Relaxed point defects in Y4PoTe5 (Fdd2)

Each is one defect in a periodic cell, named by the atoms that it adds and removes. Nearby atoms may have rearranged, and its site needn't be the most stable one. Unless it was free, the lattice is the bulk crystal's, which may come from another functional.

Y in place of one Po atom (Po5Te30Y25, charge +4, atomic moments summing to 0.4 μB), loosely relaxed in r2SCAN+rVV10:
60
Lattice="0 -12.3813 0 0 -6.1907 13.0134 -13.02 -6.1907 0" pbc="T T T"
Te -10.845 -15.518 0.001
Te -2.15 -9.339 0.006
Te -10.813 -9.211 -0.001
Te -2.096 -3.029 0.048
Po -6.482 -9.289 0.127
Y -12.992 -15.361 2.091
Te -8.701 -12.395 2.127
Te -4.316 -12.373 2.149
Y -12.905 -9.432 2.114
Te -8.69 -6.183 2.145
Y -4.378 -3.13 2.116
Y -8.651 -15.483 2.166
Te -4.303 -6.177 2.165
Te -0.029 -6.197 2.152
Te -10.896 -15.506 4.286
Y -2.19 -12.38 4.34
Y -6.606 -12.338 4.294
Te -10.853 -9.297 4.325
Te -6.469 -9.288 4.325
Te -2.145 -9.312 4.311
Y -6.528 -6.221 4.306
Te -2.092 -3.061 4.295
Y -10.828 -12.403 4.36
Y -2.206 -6.189 4.358
Po -6.477 -15.461 4.458
Te -12.982 -18.588 6.417
Te -8.688 -18.584 6.472
Y -12.945 -15.468 6.541
Te -8.672 -12.376 6.513
Te -4.308 -12.372 6.466
Y -8.648 -9.28 6.5
Te -4.327 -6.178 6.489
Y -12.95 -9.328 6.556
Y -4.376 -9.221 6.568
Po -0.032 -6.209 6.634
Y -6.517 -18.525 8.629
Te -6.481 -15.471 8.627
Te -10.817 -21.645 8.685
Y -10.778 -18.573 8.693
Te -10.817 -15.503 8.664
Te -2.141 -15.446 8.655
Y -6.523 -12.426 8.675
Te -2.131 -9.315 8.66
Y -2.11 -12.382 8.774
Po -6.497 -9.298 8.822
Y -13.004 -21.698 10.827
Te -8.667 -18.567 10.833
Te -4.349 -18.566 10.819
Y -8.628 -15.491 10.825
Y -4.334 -15.467 10.825
Y -12.994 -15.445 10.828
Te -8.639 -12.389 10.807
Te -4.334 -12.388 10.824
Te -12.973 -12.379 10.859
Po -12.955 -18.571 10.987
Y -2.205 -18.566 12.868
Y -10.701 -12.36 12.897
Y -6.563 -18.585 12.951
Y -6.463 -12.355 13.007
Te -6.493 -9.27 12.972
